Relaxed structures: CrB2

One point defect at a time was put into CrB2: B vacancy (site 1 of 3); B vacancy (site 2 of 3); B vacancy (site 3 of 3). The perfect cell has 48 atoms. Its lattice was held, and the atoms relaxed.

CrB2 (P63/mmc), relaxed in r2SCAN:
{"group": "P6_3/mmc", "cell": {"a": 2.902, "c": 12.733}, "sites": [["B", "2b", 0, 0, 0.25], ["B", "2c", "1/3", "2/3", 0.25], ["B", "4f", "1/3", "2/3", 0.025], ["Cr", "4f", "1/3", "2/3", 0.639]]}

A neutral B vacancy (site 1 of 3) in CrB2 (P63/mmc), 48-atom cell, relaxed in r2SCAN:
{"group": "P-6m2", "cell": {"a": 5.803, "c": 12.733}, "sites": [["B", "1b", 0, 0, 0.5], ["B", "1d", "1/3", "2/3", 0.5], ["B", "1e", "2/3", "1/3", 0], ["B", "2h", "1/3", "2/3", 0.2738], ["B", "2i", "2/3", "1/3", 0.2235], ["B", "3j", 0.0021, 0.501, 0], ["B", "3j", 0.1578, 0.3157, 0], ["B", "3k", 0.3335, 0.1667, 0.5], ["B", "3k", 0.5, 0.0001, 0.5], ["B", "6n", 0.1659, 0.3317, 0.2236], ["B", "6n", 0.3333, 0.1666, 0.2737], ["Cr", "2h", "1/3", "2/3", 0.1099], ["Cr", "2i", "2/3", "1/3", 0.3888], ["Cr", "6n", 0.1665, 0.3331, 0.3887], ["Cr", "6n", 0.3333, 0.1666, 0.1106]]}

A neutral B vacancy (site 1 of 3) in CrB2 (P63/mmc), 48-atom cell, relaxed in PBEsol:
{"group": "P-6m2", "cell": {"a": 5.783, "c": 12.701}, "sites": [["B", "1b", 0, 0, 0.5], ["B", "1d", "1/3", "2/3", 0.5], ["B", "1e", "2/3", "1/3", 0], ["B", "2h", "1/3", "2/3", 0.2741], ["B", "2i", "2/3", "1/3", 0.2232], ["B", "3j", 0.0025, 0.5012, 0], ["B", "3j", 0.1571, 0.3141, 0], ["B", "3k", 0.3335, 0.1667, 0.5], ["B", "3k", 0.5, 0.0001, 0.5], ["B", "6n", 0.1659, 0.3318, 0.2234], ["B", "6n", 0.3332, 0.1666, 0.274], ["Cr", "2h", "1/3", "2/3", 0.1099], ["Cr", "2i", "2/3", "1/3", 0.3887], ["Cr", "6n", 0.1665, 0.3331, 0.3886], ["Cr", "6n", 0.3334, 0.1667, 0.1105]]}

A neutral B vacancy (site 2 of 3) in CrB2 (P63/mmc), 48-atom cell, relaxed in r2SCAN:
{"group": "P-6m2", "cell": {"a": 5.803, "c": 12.733}, "sites": [["B", "1c", "1/3", "2/3", 0], ["B", "1d", "1/3", "2/3", 0.5], ["B", "1f", "2/3", "1/3", 0.5], ["B", "2g", 0, 0, 0.2224], ["B", "2i", "2/3", "1/3", 0.2743], ["B", "3j", 0.3138, 0.1569, 0], ["B", "3j", 0.5013, 0.0026, 0], ["B", "3k", 0.1666, 0.3332, 0.5], ["B", "3k", 0.3334, 0.1667, 0.5], ["B", "6n", 0.0001, 0.5001, 0.2244], ["B", "6n", 0.1663, 0.3326, 0.274], ["Cr", "2g", 0, 0, 0.3887], ["Cr", "2i", "2/3", "1/3", 0.1102], ["Cr", "6n", 0.1664, 0.3328, 0.1104], ["Cr", "6n", 0.5001, 0.0003, 0.3888]]}

A neutral B vacancy (site 2 of 3) in CrB2 (P63/mmc), 48-atom cell, relaxed in PBEsol:
{"group": "P-6m2", "cell": {"a": 5.783, "c": 12.701}, "sites": [["B", "1c", "1/3", "2/3", 0], ["B", "1d", "1/3", "2/3", 0.5], ["B", "1f", "2/3", "1/3", 0.5], ["B", "2g", 0, 0, 0.2223], ["B", "2i", "2/3", "1/3", 0.2745], ["B", "3j", 0.312, 0.156, 0], ["B", "3j", 0.5015, 0.003, 0], ["B", "3k", 0.1666, 0.3332, 0.5], ["B", "3k", 0.3334, 0.1667, 0.5], ["B", "6n", 0.0001, 0.5001, 0.224], ["B", "6n", 0.1663, 0.3325, 0.2744], ["Cr", "2g", 0, 0, 0.3886], ["Cr", "2i", "2/3", "1/3", 0.1102], ["Cr", "6n", 0.1665, 0.333, 0.1105], ["Cr", "6n", 0.5001, 0.0002, 0.3886]]}

A neutral B vacancy (site 3 of 3) in CrB2 (P63/mmc), 48-atom cell, spin-polarized, relaxed in r2SCAN (doubtful):
{"group": "P3m1", "cell": {"a": 5.803, "c": 12.733}, "sites": [["B", "1a", 0, 0, 0.2419], ["B", "1a", 0, 0, 0.475], ["B", "1b", "1/3", "2/3", 0.2525], ["B", "1b", "1/3", "2/3", 0.7488], ["B", "1c", "2/3", "1/3", 0.5251], ["B", "1c", "2/3", "1/3", 0.749], ["B", "1c", "2/3", "1/3", 0.974], ["B", "3d", 0.0002, 0.5001, 0.252], ["B", "3d", 0.1669, 0.3339, 0.7496], ["B", "3d", 0.167, 0.334, 0.5245], ["B", "3d", 0.1751, 0.3503, 0.9756], ["B", "3d", 0.3325, 0.1663, 0.2483], ["B", "3d", 0.3327, 0.1664, 0.7511], ["B", "3d", 0.5002, 0.0005, 0.4751], ["B", "3d", 0.5018, 0.0036, 0.0253], ["Cr", "1a", 0, 0, 0.638], ["Cr", "1a", 0, 0, 0.8654], ["Cr", "1c", "2/3", "1/3", 0.138], ["Cr", "1c", "2/3", "1/3", 0.3616], ["Cr", "3d", 0.0002, 0.5001, 0.6386], ["Cr", "3d", 0.0012, 0.5006, 0.8613], ["Cr", "3d", 0.1645, 0.329, 0.3608], ["Cr", "3d", 0.1752, 0.3505, 0.1397]]}

A neutral B vacancy (site 3 of 3) in CrB2 (P63/mmc), 48-atom cell, spin-polarized, relaxed in PBEsol:
{"group": "P3m1", "cell": {"a": 5.783, "c": 12.701}, "sites": [["B", "1a", 0, 0, 0.2417], ["B", "1a", 0, 0, 0.4748], ["B", "1b", "1/3", "2/3", 0.2508], ["B", "1b", "1/3", "2/3", 0.7494], ["B", "1c", "2/3", "1/3", 0.5253], ["B", "1c", "2/3", "1/3", 0.7493], ["B", "1c", "2/3", "1/3", 0.9741], ["B", "3d", 0.0002, 0.5001, 0.4747], ["B", "3d", 0.1665, 0.3331, 0.7503], ["B", "3d", 0.1666, 0.3332, 0.5252], ["B", "3d", 0.1713, 0.3427, 0.975], ["B", "3d", 0.3326, 0.1663, 0.2482], ["B", "3d", 0.3328, 0.1664, 0.7512], ["B", "3d", 0.5002, 0.0003, 0.2519], ["B", "3d", 0.501, 0.0021, 0.0254], ["Cr", "1a", 0, 0, 0.6393], ["Cr", "1a", 0, 0, 0.8621], ["Cr", "1c", "2/3", "1/3", 0.1383], ["Cr", "1c", "2/3", "1/3", 0.3612], ["Cr", "3d", 0.0009, 0.5004, 0.8613], ["Cr", "3d", 0.1645, 0.3291, 0.3611], ["Cr", "3d", 0.1746, 0.3492, 0.1395], ["Cr", "3d", 0.5, 0.0001, 0.6388]]}
